Relaxed surfaces of InTe3La4 (Pm-3m)

Miller indices refer to the conventional cell with roughly a = 6.5 Å. A slab's termination, or an adsorbate's site, needn't be the most stable one. Unless it was free, the lattice is the bulk crystal's, which may come from another functional.

A (100) slab (2 In, 8 La and 6 Te atoms), relaxed in RPBE with the first 8 atoms held:
16
Lattice="6.5741 0 0 0 6.5741 0 0 0 25.5012" pbc="T T F"
Te 3.287 3.287 6.43
In 0 0 6.554
La 3.287 0 6.691
La 0 3.287 6.691
La 0 0 9.857
Te 3.287 0 9.857
Te 0 3.287 9.857
La 3.287 3.287 9.857
In 0 0 13.096
Te 3.287 3.287 13.06
La 3.287 0 13.174
La 0 3.287 13.174
La 0 0 16.23
La 3.287 3.287 16.175
Te 3.287 0 16.623
Te 0 3.287 16.623

A (100) slab with N added as an adsorbate (2 In, 8 La, 1 N and 6 Te atoms), relaxed in RPBE with the first 8 atoms held:
17
Lattice="6.5741 0 0 0 6.5741 0 0 0 25.5012" pbc="T T F"
Te 3.287 0 6.378
Te 0 3.287 6.378
La 0 0 6.736
La 3.287 3.287 6.762
In 0 0 9.857
La 3.287 0 9.857
La 0 3.287 9.857
Te 3.287 3.287 9.857
La 3.335 3.24 13.115
La 0.006 6.568 13.095
Te 0.039 3.292 13.169
Te 3.282 6.535 13.169
Te 3.46 3.114 16.355
In 6.241 0.333 16.512
La 0.154 3.657 16.502
La 2.917 6.421 16.502
N 1.122 5.452 17.293

A (100) slab (2 In, 8 La and 6 Te atoms), relaxed in RPBE with the first 8 atoms held:
16
Lattice="6.5741 0 0 0 6.5741 0 0 0 25.5012" pbc="T T F"
Te 3.287 0 6.378
Te 0 3.287 6.378
La 0 0 6.736
La 3.287 3.287 6.762
In 0 0 9.857
La 3.287 0 9.857
La 0 3.287 9.857
Te 3.287 3.287 9.857
Te 0.001 3.286 13.094
Te 3.288 6.573 13.094
La 3.288 3.286 13.152
La 0.001 6.573 13.156
La 0.002 3.285 16.263
La 3.289 6.572 16.263
In 0.002 6.572 16.43
Te 3.289 3.286 16.549
